Relaxed structures: amorphous SiO2/HfO2 with an oxide layer of 50% Pb and 50% Zr

Each slab has the added oxide between SiO2 below and HfO2 above. Learned potentials melted, quenched and relaxed it. DFT then relaxed only its middle, for up to 12 steps.

A slab (Hf24O108Pb4Si24Zr4), relaxed in r2SCAN:
164
Lattice="10.5 0 0 0 10.5 0 0 0 29" pbc="T T F"
O 5.556 5.339 5.029
O 2.915 6.08 5.056
O 3.831 10.454 5.069
O 4.749 7.971 5.15
O 6.627 9.704 5.173
O 1.243 9.675 5.304
Si 4.431 6.442 5.535
O 7.293 3.114 5.582
O 9.223 9.119 5.572
Si 5.069 9.499 5.609
O 1.045 4.351 5.69
O 0.517 7.113 5.688
Si 2.395 0.167 5.867
O 1.891 1.73 5.922
Si 1.555 5.878 5.946
O 9.864 2.401 5.993
Si 6.113 4.17 6.028
Si 0.204 8.68 6.08
Si 7.862 9.688 6.25
Si 0.844 2.901 6.426
O 4.822 3.277 6.5
Si 8.362 2.306 6.559
O 8.015 0.734 6.738
O 4.457 6.346 7.149
O 5.171 9.845 7.208
O 6.718 4.893 7.367
O 2.683 10.059 7.354
O 1.917 5.953 7.527
O 7.599 8.615 7.465
O 0.293 8.938 7.687
O 8.348 3.036 8.03
O 0.941 3.118 8.04
Si 4.509 2.993 8.08
Si 3.371 5.82 8.212
Si 4.021 10.445 8.189
O 3.85 1.557 8.279
Si 7.117 3.914 8.61
O 3.652 4.265 8.629
O 5.911 2.864 8.864
Si 7.656 8.66 9.127
Si 0.233 8.762 9.306
O 3.702 6.763 9.507
Si 0.816 3.47 9.618
O 9.18 8.621 9.644
O 3.968 9.79 9.608
O 7.008 7.327 9.783
O 7.004 9.969 9.841
O 7.193 4.741 9.926
O 1.582 4.859 9.929
O 0.931 7.443 9.999
O 0.815 10.115 9.976
O 1.538 2.201 10.319
O 9.838 3.795 10.301
Si 6.952 6.073 10.796
Si 1.344 6.133 10.887
Si 1.242 0.77 11.03
Si 4.064 6.95 11.094
Si 4.034 10.006 11.201
Si 6.924 0.075 11.378
O 5.447 6.133 11.441
O 7.898 1.405 11.511
O 5.308 0.433 11.56
O 2.642 0.22 11.702
Si 9.426 4.631 11.669
O 4.229 8.463 11.657
O 8.221 5.737 11.776
O 2.677 6.405 11.775
O 0.205 5.631 11.946
O 0.038 1.106 12.056
O 7.33 9.576 12.539
Si 9.101 1.692 12.599
O 9.223 3.412 12.791
O 8.839 1.009 14.003
Pb 0.719 7.284 14.148
O 7.508 5.603 14.438
O 2.795 7.769 14.623
Zr 7.598 9.832 14.602
Pb 4 0.834 14.946
O 0.348 5.296 15.062
O 8.757 8.263 15.112
O 6.192 0.574 15.191
Hf 8.923 4.308 15.189
Pb 5.441 4.434 15.174
O 6.034 8.412 15.164
O 7.362 3.17 15.783
Hf 7.369 6.989 15.94
Pb 0.389 0.917 15.974
O 10.208 2.978 16.03
Zr 4.133 7.827 15.992
O 4.936 2.408 16.305
O 2.377 2.552 16.504
O 3.7 9.794 16.544
Zr 1.384 4.319 16.62
O 5.522 6.2 16.562
O 8.284 0.099 16.686
O 8.603 5.47 16.74
O 2.858 5.678 16.658
Hf 6.852 1.608 16.906
O 7.93 7.742 17.815
Hf 3.829 2.492 18.006
O 0.059 0.374 18.135
O 3.951 7.811 18.124
O 5.268 0.756 18.175
O 5.106 4.13 18.212
O 0.164 4.788 18.19
Hf 9.033 9.472 18.315
O 10.429 7.828 18.37
Zr 3.908 5.803 18.554
Hf 9.104 6.159 18.56
O 2.597 3.944 18.748
Hf 3.847 9.765 18.69
O 7.172 2.37 18.842
O 2.732 1.075 18.929
O 7.814 5.241 19.625
O 7.78 10.112 19.59
O 2.28 6.197 19.792
O 2.248 9.359 19.843
Hf 0.994 0.651 19.888
Hf 6.257 4.127 19.9
Hf 6.313 0.807 19.997
Hf 1.06 4.413 19.963
Hf 1.073 7.787 20.017
O 0.275 2.536 20.307
O 4.987 5.712 20.273
O 4.981 9.773 20.321
O 5.039 2.473 20.433
O 10.277 6.042 20.413
O 10.254 9.516 20.38
O 1 0.759 22.064
O 6.25 0.76 22.062
O 1.002 4.26 22.066
O 6.251 4.261 22.064
O 1.004 7.754 22.069
O 6.252 7.757 22.064
O 3.724 0.768 22.258
O 8.973 0.758 22.256
O 3.722 4.27 22.26
O 8.974 4.263 22.26
O 3.724 7.765 22.259
O 8.976 7.759 22.259
Hf 4.839 2.518 22.546
Hf 10.089 2.511 22.546
Hf 4.841 6.017 22.548
Hf 4.839 9.516 22.545
Hf 10.089 9.51 22.547
Hf 10.093 6.011 22.551
Hf 2.253 0.766 23.648
Hf 7.501 0.759 23.646
Hf 7.504 4.26 23.649
Hf 7.505 7.759 23.649
Hf 2.253 4.266 23.652
Hf 2.256 7.764 23.653
O 0.957 2.516 24.022
O 6.207 2.514 24.02
O 0.962 6.01 24.027
O 6.212 6.011 24.022
O 0.958 9.516 24.021
O 6.206 9.514 24.02
O 3.4 2.517 24.072
O 8.649 2.508 24.07
O 3.405 6.018 24.079
O 8.654 6.011 24.077
O 3.399 9.517 24.07
O 8.649 9.509 24.071

A slab (Hf24O108Pb4Si24Zr4), relaxed in r2SCAN:
164
Lattice="10.5 0 0 0 10.5 0 0 0 29" pbc="T T F"
O 7.792 6.409 5.093
O 9.318 0.576 5.206
O 6.5 4.325 5.245
O 5.131 6.697 5.201
O 0.735 9.336 5.23
O 4.4 3.028 5.283
O 9.634 3.344 5.376
O 7.236 1.981 5.531
O 1.735 3.892 5.468
O 2.828 7.731 5.49
O 10.344 5.91 5.584
Si 6.416 5.857 5.667
Si 5.953 2.95 5.847
O 9.013 8.357 5.846
Si 8.843 1.992 5.866
Si 9.833 9.723 5.942
Si 0.259 4.372 5.987
Si 9.035 6.769 6.048
Si 2.049 9.017 6.088
Si 3.193 3.701 6.196
O 2.794 10.474 6.195
Si 3.943 6.858 6.303
O 3.531 5.275 6.677
O 3.059 2.506 7.318
O 6.294 5.914 7.296
O 9.304 1.963 7.435
O 5.747 2.725 7.436
Si 2.815 0.906 7.548
O 4.352 7.884 7.539
O 9.842 10.011 7.542
O 0.318 4.396 7.614
O 8.743 6.346 7.621
O 1.593 8.544 7.57
O 1.346 0.961 8.239
Si 10.226 0.905 8.269
O 3.918 0.04 8.433
Si 7.461 5.685 8.399
O 7.516 4.09 8.716
Si 4.062 8.919 8.811
Si 6.343 2.944 8.921
Si 0.982 5.011 8.997
O 2.548 4.599 9.081
O 0.846 6.641 9.141
Si 1.272 8.207 9.141
O 6.843 1.577 9.635
O 5.078 3.597 9.663
O 2.762 8.499 9.729
O 9.937 1.133 9.803
O 7.063 6.492 9.765
O 5.335 8.531 9.753
O 0.168 9.061 10.041
Si 3.835 4.527 10.073
O 4.433 6.047 10.12
O 0.228 4.414 10.31
Si 5.639 7.068 10.365
Si 9.981 10.371 10.815
Si 7.087 0.88 11.133
O 8.393 10.32 11.143
O 3.343 3.95 11.461
O 5.94 10.413 11.692
Si 0.276 4.269 11.935
O 5.863 7.2 11.988
O 0.412 0.289 12.06
O 7.204 2.187 12.09
Pb 8.607 6.577 12.282
O 0.979 2.848 12.425
O 9.265 4.329 12.479
O 1.156 5.349 12.743
Si 0.359 1.504 13.15
Zr 2.862 4.181 13.328
Zr 5.79 9.246 13.343
O 6.926 5.256 13.388
O 4.21 5.609 13.535
Si 5.657 6.273 13.455
O 7.982 8.599 13.483
Zr 7.872 3.188 13.63
O 9.361 1.776 13.661
O 3.797 9.562 13.669
O 3.667 2.727 14.2
O 0.033 9.28 14.295
O 1.239 1.217 14.483
O 5.657 7.489 14.473
Pb 2.443 8.124 14.499
Si 9.129 8.499 14.599
O 9.545 6.932 14.783
O 6.133 10.454 14.79
O 6.843 2.507 15.138
Pb 3.796 0.872 15.275
Hf 0.132 0.155 15.821
O 9.087 4.2 15.873
O 8.754 9.366 15.959
Hf 7.311 0.755 16.151
O 1.58 4.681 16.157
Zr 10.35 5.629 16.192
O 1.943 9.681 16.178
O 9.135 1.449 16.343
Pb 5.573 3.923 17.035
O 0.221 7.361 17.624
O 6.989 2.103 17.728
O 3.514 2.615 17.739
Hf 8.883 3.181 17.708
O 7.471 7.337 17.72
O 3.337 7.694 17.671
O 0.413 2.202 17.751
O 10.48 9.989 17.844
O 7.147 10.086 17.793
Hf 1.812 3.64 17.997
Hf 1.819 8.884 18.034
O 10.288 4.758 18.198
Hf 8.685 8.852 18.162
O 7.618 4.596 18.393
O 5.123 5.373 18.735
O 2.098 0.007 19.176
O 5.09 0.005 19.235
O 2.129 5.274 19.165
Hf 6.953 6.289 19.242
Hf 3.76 6.654 19.297
Hf 6.865 0.879 19.411
Hf 0.102 0.974 19.398
Hf 3.721 1.371 19.409
Hf 0.307 6.324 19.412
O 9.041 2.39 19.671
O 8.804 10.294 19.672
O 8.988 7.41 19.784
O 1.775 7.741 19.835
O 5.43 2.428 19.909
O 1.824 2.5 19.863
O 5.436 7.619 19.901
O 0.148 1.235 21.495
O 3.645 1.236 21.494
O 7.146 1.237 21.496
O 0.148 6.487 21.486
O 3.648 6.488 21.486
O 7.149 6.488 21.488
O 0.148 3.762 21.684
O 3.645 3.762 21.682
O 7.146 3.764 21.684
O 0.147 9.014 21.684
O 3.653 9.015 21.683
O 7.151 9.016 21.681
Hf 1.896 2.645 21.977
Hf 5.395 2.648 21.974
Hf 8.896 2.647 21.976
Hf 1.9 7.899 21.967
Hf 5.401 7.899 21.968
Hf 8.898 7.899 21.97
Hf 0.149 5.235 23.072
Hf 3.647 5.235 23.07
Hf 7.148 5.235 23.072
Hf 0.148 10.482 23.078
Hf 3.65 10.482 23.077
Hf 7.149 10.483 23.078
O 1.896 6.528 23.439
O 5.398 6.53 23.442
O 8.9 6.528 23.444
O 1.895 1.275 23.453
O 5.393 1.28 23.45
O 8.9 1.278 23.45
O 1.898 4.085 23.501
O 5.395 4.09 23.496
O 8.897 4.088 23.499
O 1.9 9.333 23.497
O 5.403 9.336 23.499
O 8.896 9.334 23.502

A slab (Hf24O108Pb4Si24Zr4), relaxed in r2SCAN:
164
Lattice="10.5 0 0 0 10.5 0 0 0 30" pbc="T T F"
O 3.676 7.601 5.481
O 3.082 10.198 5.615
O 5.307 5.463 5.697
O 2.122 2.226 5.778
O 2.661 4.949 5.772
O 0.123 4.007 5.973
O 5.762 9.239 5.988
Si 3.829 6.07 6.078
O 0.396 0.261 6.206
O 7.866 4.524 6.23
O 7.292 7.121 6.222
Si 4.127 9.036 6.16
O 8.884 2.026 6.331
Si 1.704 3.715 6.335
O 8.358 9.813 6.285
Si 1.979 0.696 6.354
Si 6.698 5.622 6.577
Si 9.169 3.607 6.655
Si 7.172 8.71 6.654
Si 9.377 0.523 6.783
O 3.804 6.419 7.661
O 4.008 9.13 7.777
O 2.336 0.606 7.949
O 1.901 3.538 7.937
O 6.119 5.39 8.129
O 9.402 3.874 8.24
O 7.287 8.563 8.288
O 9.405 0.626 8.41
O 8.967 6.445 8.524
Si 3.455 10.267 8.772
Si 4.685 5.792 8.852
Si 9.754 5.168 9.145
O 0.86 5.498 9.198
Si 8.414 7.812 9.199
O 4.608 0.813 9.295
Si 2.034 4.362 9.295
O 3.609 4.752 9.525
O 7.285 0.373 9.72
O 9.398 8.966 9.705
Si 8.878 0.031 9.803
O 4.967 6.846 10.013
O 2.742 9.607 10.011
Si 5.799 0.29 10.299
O 1.493 3.409 10.453
O 7.535 7.402 10.53
O 9.291 5.006 10.708
O 5.599 9.229 10.801
Si 5.996 7.66 10.912
O 9.294 0.527 11.283
O 3.543 2.103 11.375
O 1.241 1.012 11.587
Si 1.991 2.432 11.607
O 5.805 1.074 11.745
Pb 2.656 8.662 11.884
Si 9.248 5.317 12.33
Si 0.012 0.355 12.398
Si 4.371 1.339 12.524
O 5.719 7.247 12.464
O 7.655 5.509 12.727
O 0.345 9.313 12.698
O 10.177 6.564 12.775
O 1.806 3.135 13.025
O 3.776 10.424 13.024
O 9.679 4.017 13.202
Pb 7.161 9.784 13.294
Si 6.593 6.368 13.562
O 4.539 2.386 13.736
O 10.209 1.211 13.761
Hf 0.54 7.73 14.214
O 7.334 7.615 14.322
Zr 0.374 3.041 14.368
O 2.283 8.678 14.505
O 5.658 5.587 14.61
O 5.819 10.026 14.92
Si 3.865 2.608 15.194
O 9.565 8.494 15.291
Zr 3.825 9.705 15.28
O 2.478 3.457 15.427
O 1.193 6.268 15.425
O 8.818 5.961 15.62
Si 8.331 7.484 15.653
O 3.528 1.139 15.806
O 5.029 3.423 15.985
Si 5.348 5.028 16.162
O 10.462 3.825 16.255
Pb 7.545 0.297 16.594
Zr 1.94 5.042 16.715
O 3.956 5.641 16.756
O 7.504 8.042 16.901
O 3.9 8.684 16.924
O 7.745 2.671 16.982
Hf 8.611 4.485 17.01
O 6.647 5.294 17.081
Pb 3.914 2.042 18.333
O 6.189 0.622 18.372
O 1.894 6.35 18.409
O 9.203 6.18 18.502
O 1.779 3.78 18.554
O 1.816 0.989 18.677
Hf 3.67 7.725 18.666
O 9.178 1.049 18.752
O 1.937 8.81 18.827
O 9.21 8.787 18.825
O 5.779 3.423 18.923
O 9.12 3.644 18.86
Hf 7.516 7.59 18.886
O 5.643 8.348 18.936
Hf 7.405 2.247 19.1
Zr 0.356 2.203 19.183
Hf 0.336 7.561 19.167
O 4.017 5.972 19.791
O 7.222 5.984 20.122
O 4.006 0.675 20.188
Hf 2.167 4.886 20.204
Hf 5.672 10.024 20.207
Hf 5.539 4.729 20.334
Hf 2.151 10.227 20.284
Hf 9.124 10.2 20.345
Hf 9.091 4.972 20.354
O 0.385 6.084 20.531
O 7.345 0.789 20.591
O 3.781 8.72 20.641
O 0.354 0.837 20.71
O 7.467 8.741 20.691
O 7.476 3.538 20.813
O 0.401 3.565 20.765
O 3.759 3.649 20.783
O 0.342 8.784 20.792
O 2.121 4.688 22.418
O 5.623 4.69 22.419
O 9.112 4.689 22.421
O 2.119 9.936 22.413
O 5.619 9.939 22.408
O 9.11 9.938 22.41
O 2.123 2.159 22.606
O 5.62 2.162 22.612
O 9.118 2.162 22.609
O 2.122 7.409 22.609
O 5.625 7.408 22.612
O 9.121 7.408 22.609
Hf 0.372 3.275 22.898
Hf 3.872 3.275 22.9
Hf 7.369 3.279 22.903
Hf 0.371 8.524 22.895
Hf 3.874 8.523 22.893
Hf 7.371 8.525 22.893
Hf 2.121 0.686 23.996
Hf 5.62 0.684 23.996
Hf 9.117 0.688 23.995
Hf 2.122 5.938 24.001
Hf 5.623 5.938 24.006
Hf 9.121 5.939 24.005
O 0.372 1.832 24.419
O 3.869 1.831 24.425
O 7.369 1.834 24.425
O 0.372 4.641 24.373
O 3.872 4.641 24.375
O 7.369 4.642 24.383
O 0.372 7.084 24.424
O 3.872 7.083 24.423
O 7.374 7.087 24.428
O 0.364 9.891 24.366
O 3.873 9.889 24.366
O 7.366 9.892 24.367

A slab (Hf24O108Pb4Si24Zr4), relaxed in r2SCAN:
164
Lattice="10.5 0 0 0 10.5 0 0 0 30" pbc="T T F"
O 2.317 4.683 5.444
O 4.77 3.497 5.638
O 10.159 4.002 5.607
O 4.715 6.122 5.715
O 7.372 3.883 5.996
Si 3.841 4.795 6.037
O 1.594 2.268 6.218
Si 1.159 3.825 6.233
O 6.919 7.622 6.248
O 6.469 1.469 6.47
Si 6.066 3.047 6.521
O 2.811 0.039 6.59
Si 8.874 3.632 6.558
O 8.157 9.908 6.591
Si 5.41 7.195 6.725
O 4.389 8.449 6.793
O 8.982 2.022 6.852
O 9.612 7.793 7.005
Si 7.846 0.887 7.147
Si 8.081 8.376 7.132
Si 2.26 1.358 7.367
Si 3.17 9.232 7.484
O 3.602 4.779 7.636
O 1.856 8.238 7.65
O 1.033 4.197 7.819
O 8.996 4.578 7.881
O 5.712 3.369 8.092
Si 0.318 7.854 8.126
O 3.384 2.216 8.179
O 5.585 6.609 8.24
O 1.217 0.791 8.469
Si 4.162 3.597 8.578
O 7.768 0.681 8.733
Si 10.361 4.846 8.733
O 7.567 8.204 8.692
O 0.245 6.421 8.899
O 3.718 9.927 8.86
O 10.392 9.069 9.102
Si 6.317 7.512 9.411
Si 0.486 0.014 9.677
O 5.531 0.982 9.887
O 7.881 2.696 10.032
Si 7.142 1.199 10.115
O 10.237 3.97 10.109
Si 4.696 10.119 10.099
O 4.146 3.8 10.196
O 5.513 8.712 10.164
O 10.086 1.22 10.316
Si 9.397 2.652 10.614
O 6.79 6.552 10.586
O 1.456 10.046 10.879
O 7.56 0.426 11.43
O 3.959 10.28 11.54
Si 4.748 3.764 11.713
O 6.154 2.936 11.882
Si 6.537 6.076 12.103
Si 2.429 10.281 12.134
O 9.054 2.811 12.226
O 5.097 5.289 12.173
O 7.732 4.989 12.306
Si 7.555 3.407 12.578
O 3.805 3.105 12.834
O 2.099 1.158 12.893
Pb 6.582 9.707 13.072
O 6.62 7.169 13.249
O 2.283 9.059 13.174
Si 2.508 2.525 13.679
O 1.367 3.602 13.679
Pb 10.177 4.9 13.934
O 7.413 3.211 14.166
O 4.64 8.76 14.381
Si 3.037 8.819 14.606
O 6.487 0.798 14.933
O 3.021 2.202 15.216
Pb 5.482 6.922 15.247
O 2.497 7.432 15.254
Zr 8.329 2.053 15.554
Pb 5.196 2.846 15.607
O 2.762 10.023 15.621
O 9.785 3.387 15.705
O 9.97 6.475 15.774
O 8.919 0.124 16.007
O 7.358 8.298 16.052
O 0.716 1.2 16.716
O 1.704 5.032 16.664
Hf 1.227 6.907 16.69
Zr 6.533 10.189 16.664
O 0.483 8.995 16.839
Zr 2.861 0.838 17.026
Hf 8.44 6.904 16.974
Si 10.228 10.424 16.951
O 7.252 2.002 17.142
O 7.191 5.375 17.05
Zr 0.795 3.362 17.169
O 4.883 1.162 17.268
O 5.21 8.929 17.445
O 2.511 2.677 18.18
O 9.952 7.171 18.416
O 2.086 7.354 18.546
O 9.773 10.337 18.526
O 2.204 10.247 18.641
O 10.271 3.63 18.709
O 7.004 10.367 18.729
O 7.445 7.146 18.829
Hf 6.187 1.949 19.035
Hf 6.405 5.193 18.96
O 4.979 3.732 19.074
Hf 0.63 8.793 19.081
O 7.545 3.495 19.202
O 4.902 6.599 19.317
Hf 5.912 8.495 19.275
O 4.432 1.436 19.998
Hf 3.155 3.22 20.033
Hf 3.155 7.016 20.234
Hf 3.12 0.02 20.422
Hf 8.557 0.032 20.35
Hf 9.158 3.502 20.398
Hf 8.788 6.934 20.449
O 4.345 8.872 20.391
O 2.553 5.116 20.53
O 9.681 1.611 20.623
O 9.751 8.77 20.561
O 9.882 5.356 20.728
O 7.051 1.475 20.785
O 2.021 1.731 20.828
O 7.187 5.484 20.791
O 1.863 8.694 20.783
O 7.202 8.762 20.85
O 3.119 3.472 22.46
O 8.37 3.469 22.463
O 3.115 6.979 22.458
O 8.367 6.968 22.462
O 3.121 10.47 22.455
O 8.372 10.464 22.463
O 0.594 3.472 22.651
O 5.846 3.471 22.657
O 0.59 6.973 22.651
O 5.841 6.971 22.654
O 0.595 10.471 22.65
O 5.846 10.47 22.656
Hf 1.712 1.721 22.941
Hf 6.961 1.72 22.949
Hf 1.708 5.224 22.942
Hf 6.958 5.222 22.948
Hf 1.71 8.722 22.939
Hf 6.96 8.72 22.947
Hf 4.374 3.47 24.044
Hf 9.626 3.469 24.044
Hf 4.371 6.972 24.042
Hf 9.624 6.97 24.044
Hf 4.374 10.469 24.041
Hf 9.629 10.468 24.043
O 3.083 1.723 24.412
O 8.335 1.722 24.419
O 3.079 5.226 24.413
O 8.333 5.222 24.417
O 3.082 8.727 24.413
O 8.333 8.719 24.42
O 0.275 1.719 24.464
O 5.523 1.72 24.47
O 0.273 5.221 24.467
O 5.52 5.221 24.47
O 0.275 8.721 24.466
O 5.522 8.718 24.469

A slab (Hf24O108Pb4Si24Zr4), relaxed in r2SCAN:
164
Lattice="10.5 0 0 0 10.5 0 0 0 30" pbc="T T F"
O 1.498 8.148 5.449
O 4.139 8.991 5.579
O 9.318 9.075 5.551
O 6.758 9.815 5.818
O 3.448 6.298 5.869
Si 2.994 7.885 6.052
Si 0.307 8.926 6.24
O 0.81 10.486 6.343
Si 5.265 9.789 6.505
Si 8.231 9.89 6.477
O 5.073 0.924 6.679
O 8.931 0.849 6.869
O 4.364 3.748 6.91
O 0.397 2.699 7.121
Si 3.603 5.219 7.13
Si 0.012 1.104 7.232
Si 4.455 2.186 7.516
O 2.082 4.79 7.56
O 2.952 1.601 7.715
O 2.825 8.132 7.66
O 10.45 8.149 7.659
O 5.263 8.869 7.882
O 8.076 9.159 7.91
Si 1.056 3.74 8.23
O 4.382 6.175 8.238
O 8.307 6.559 8.33
Si 4.171 7.804 8.518
Si 9.045 8.014 8.488
O 0.596 0.721 8.73
O 5.297 2.321 8.915
Si 2.056 1.378 9.048
O 6.665 4.502 9.03
O 10.365 4.466 9.037
O 1.796 2.932 9.452
Si 7.556 5.772 9.512
Si 5.923 3.38 9.93
O 3.928 8.085 10.086
O 9.311 8.331 10.051
O 2.734 0.551 10.213
O 6.609 6.89 10.215
Si 9.92 4.284 10.593
O 8.633 5.285 10.64
O 4.764 4.07 10.828
O 6.852 2.562 10.963
O 9.403 2.796 11.007
O 0.569 4.597 11.664
Si 3.96 8.33 11.682
Si 9.435 8.3 11.661
Si 2.967 0.724 11.805
Si 6.653 7.092 11.825
O 4.106 1.86 12.037
Si 8.121 2.569 11.972
O 0.262 7.46 12.004
O 3.764 9.86 12.147
Si 4.286 3.452 12.244
O 5.464 8.096 12.247
O 8.082 7.648 12.289
O 6.318 5.674 12.449
O 2.839 7.478 12.446
O 9.582 9.72 12.381
O 1.719 1.004 12.716
O 2.943 4.17 12.675
O 8.122 1.211 12.816
Si 1.388 4.403 13.047
O 7.982 3.756 13.073
Si 1.381 7.348 13.165
O 5.376 3.555 13.462
Si 9.003 0.086 13.629
Si 6.677 4.583 13.571
O 1.32 5.849 13.774
Pb 5.555 0.361 13.899
O 0.961 3.326 14.146
O 1.095 8.317 14.405
O 10.151 0.71 14.538
O 7.917 9.799 14.562
Hf 1.555 1.45 14.704
O 3.505 0.689 14.78
O 6.792 5.294 14.957
O 5.581 10.194 16.147
Pb 4.007 4.216 16.183
O 1.479 0.173 16.287
Zr 0.798 8.834 16.325
Pb 0.726 5.163 16.441
Hf 7.313 9.132 16.43
O 2.654 2.409 16.558
O 9.094 5.122 16.613
O 6.432 7.43 16.729
Zr 3.615 0.07 16.759
O 9.288 8.583 16.762
O 5.993 3.605 16.854
Hf 7.257 5.353 16.92
O 2.763 8.618 16.854
O 0.775 7.066 17.771
Pb 9.364 2.466 18.182
O 4.163 1.301 18.412
O 7.345 1.322 18.41
O 0.974 4.1 18.48
O 7.528 9.216 18.519
O 0.874 1.361 18.583
O 4.072 3.97 18.608
O 4.214 6.688 18.618
O 4.294 9.254 18.648
O 7.515 4.111 18.667
O 7.702 6.666 18.672
O 0.685 9.227 18.689
Zr 2.417 2.566 18.848
Zr 5.921 2.693 18.835
Hf 9.452 7.966 18.83
Hf 2.526 7.927 18.856
Hf 5.896 7.793 19.007
Hf 7.615 0.102 20.118
O 2.275 6.349 20.149
O 9.68 6.398 20.078
Hf 4.206 0.044 20.231
Hf 0.663 0.122 20.165
O 9.362 1.101 20.182
Hf 0.682 5.054 20.225
Hf 4.141 5.259 20.171
Hf 7.801 5.274 20.242
O 2.504 1.156 20.433
O 5.873 1.183 20.436
O 5.937 6.361 20.433
O 9.32 9.076 20.539
O 2.432 3.823 20.647
O 5.856 3.849 20.6
O 2.494 9.078 20.578
O 5.951 9.088 20.628
O 9.425 3.935 20.65
O 0.676 4.991 22.293
O 4.176 4.987 22.296
O 7.658 4.99 22.298
O 0.675 10.242 22.298
O 4.16 10.235 22.292
O 7.68 10.237 22.297
O 0.67 2.468 22.495
O 4.169 2.458 22.479
O 7.665 2.464 22.485
O 0.675 7.714 22.485
O 4.173 7.71 22.487
O 7.676 7.714 22.495
Hf 2.423 3.581 22.776
Hf 5.915 3.584 22.78
Hf 9.417 3.579 22.778
Hf 2.424 8.832 22.778
Hf 5.923 8.825 22.777
Hf 9.427 8.833 22.784
Hf 0.671 0.996 23.881
Hf 4.167 0.995 23.874
Hf 7.668 0.998 23.876
Hf 0.675 6.248 23.876
Hf 4.172 6.244 23.88
Hf 7.671 6.243 23.882
O 2.424 4.954 24.247
O 9.42 4.954 24.244
O 5.918 10.204 24.24
O 2.424 2.146 24.304
O 5.915 2.144 24.304
O 9.413 2.145 24.303
O 5.917 4.952 24.258
O 2.422 7.396 24.306
O 5.922 7.394 24.307
O 9.427 7.394 24.307
O 2.419 10.204 24.253
O 9.425 10.205 24.255

A slab (Hf24O108Pb4Si24Zr4), relaxed in r2SCAN:
164
Lattice="10.5 0 0 0 10.5 0 0 0 30" pbc="T T F"
O 9.98 6.447 5.441
O 8.835 9.25 5.461
O 1.002 4.284 5.787
O 8.344 1.584 5.868
Si 9.176 7.733 6.079
O 4.013 0.08 6.242
O 3.7 4.014 6.204
O 8.813 4.104 6.182
O 5.351 8.254 6.235
O 2.123 1.965 6.307
Si 10.143 5.045 6.281
O 7.734 7.048 6.271
Si 8.335 0.041 6.39
O 6.27 3.27 6.452
Si 2.203 3.553 6.612
Si 7.845 2.907 6.703
O 1.362 9.98 6.666
O 6.756 10.362 6.729
O 5.545 5.747 6.822
Si 2.582 0.539 6.894
Si 5.262 9.753 6.858
Si 5.084 4.227 7.02
Si 6.294 7.138 6.952
O 10.095 8.07 7.376
O 9.394 0.018 7.645
Si 0.196 9.522 7.731
O 10.331 5.324 7.883
O 1.98 3.914 8.2
O 7.871 2.614 8.318
O 4.989 9.603 8.445
O 2.798 0.661 8.494
O 6.611 7.559 8.499
O 4.756 4.007 8.59
Si 0.583 4.335 8.93
O 10.26 2.956 9.103
O 4.195 6.723 9.135
O 0.914 9.46 9.18
Si 4.961 8.217 9.378
Si 8.859 2.283 9.555
Si 4.547 5.233 9.686
Si 2.364 10.107 9.72
O 8.862 0.743 9.933
O 3.475 8.98 10.086
O 0.785 5.108 10.306
O 5.852 5.424 10.647
O 3.366 4.646 10.656
O 5.832 8.144 10.833
Pb 5.172 1.535 10.979
O 8.354 2.96 10.999
O 2.112 0.517 11.063
Pb 8.455 9.506 11.076
Si 2.04 5.282 11.285
Si 6.197 6.722 11.577
O 2.285 6.844 11.567
O 7.144 0.835 12.175
O 7.672 6.63 12.199
Si 8.37 1.911 12.257
O 0.894 8.981 12.374
O 9.751 1.05 12.464
O 4.662 2.65 12.697
O 1.562 4.615 12.692
Si 1.93 7.852 12.75
Zr 1.117 0.458 12.847
O 5.171 6.624 12.88
O 3.296 8.496 13.418
O 8.328 2.876 13.622
O 2.359 1.73 13.715
Si 3.868 2.237 14.032
Si 0.958 5.29 14.019
O 1.331 6.91 13.999
Si 4.572 7.603 14.01
Pb 7.622 5.401 14.051
O 9.883 5.224 14.388
O 5.681 8.597 14.633
O 4.611 0.922 14.687
O 0.713 9.995 14.857
Si 8.714 2.269 15.117
O 3.988 3.421 15.146
O 3.852 6.694 15.146
O 10.314 1.867 15.209
O 7.704 1.038 15.318
O 1.524 4.514 15.325
Zr 6.053 10.435 15.404
Si 0.344 0.534 16.038
Pb 2.182 8.257 16.028
O 8.652 3.455 16.22
Zr 3.568 4.956 16.297
Zr 10.245 4.662 16.515
O 1.659 0.672 17.005
O 5.383 5.453 16.966
O 1.947 6.206 17.029
O 9.218 6.193 16.988
O 9.616 0.235 17.083
O 5.628 10.488 17.301
O 3.294 4.397 18.394
O 0.207 4.843 18.635
O 7.29 2.22 18.727
O 0.268 2.314 18.705
Hf 9.071 1.083 18.795
O 7.466 4.909 18.81
Hf 5.722 5.991 18.761
O 7.237 7.433 18.776
O 3.808 1.7 18.943
O 3.85 7.092 18.882
O 0.368 7.407 18.889
Hf 1.858 0.945 18.966
Hf 2.013 6.003 19.017
Hf 9.034 6.23 19.001
Hf 5.75 0.881 19.051
O 7.668 10.299 19.482
O 2.366 9.623 19.705
O 0.01 10.453 19.719
Hf 3.717 3.367 20.205
O 5.391 4.56 20.197
O 5.317 9.76 20.18
Hf 7.314 3.548 20.304
Hf 0.231 3.562 20.347
Hf 3.844 8.416 20.369
Hf 7.146 8.626 20.361
Hf 0.479 8.668 20.362
O 2.023 4.613 20.561
O 9.108 4.804 20.62
O 9.028 2.196 20.739
O 9.047 7.715 20.714
O 1.966 2.076 20.763
O 5.609 2.131 20.805
O 2.066 7.339 20.846
O 5.592 7.296 20.844
O 0.292 3.296 22.454
O 3.791 3.295 22.458
O 7.295 3.299 22.46
O 0.297 8.545 22.467
O 3.806 8.549 22.465
O 7.301 8.55 22.47
O 0.297 0.771 22.649
O 3.797 0.772 22.655
O 7.297 0.776 22.661
O 0.297 6.024 22.653
O 3.797 6.025 22.652
O 7.297 6.026 22.66
Hf 2.046 1.89 22.939
Hf 5.546 1.891 22.946
Hf 9.048 1.891 22.942
Hf 2.048 7.141 22.947
Hf 5.549 7.142 22.952
Hf 9.049 7.144 22.952
Hf 0.295 4.554 24.037
Hf 3.793 4.555 24.039
Hf 7.295 4.556 24.044
Hf 0.299 9.809 24.045
Hf 3.798 9.807 24.047
Hf 7.299 9.808 24.051
O 2.044 3.265 24.408
O 5.544 3.265 24.413
O 9.046 3.267 24.411
O 2.051 8.516 24.416
O 5.549 8.518 24.421
O 9.049 8.517 24.424
O 2.045 0.458 24.47
O 5.545 0.458 24.475
O 9.052 0.459 24.472
O 2.046 5.705 24.468
O 5.543 5.704 24.475
O 9.048 5.706 24.472
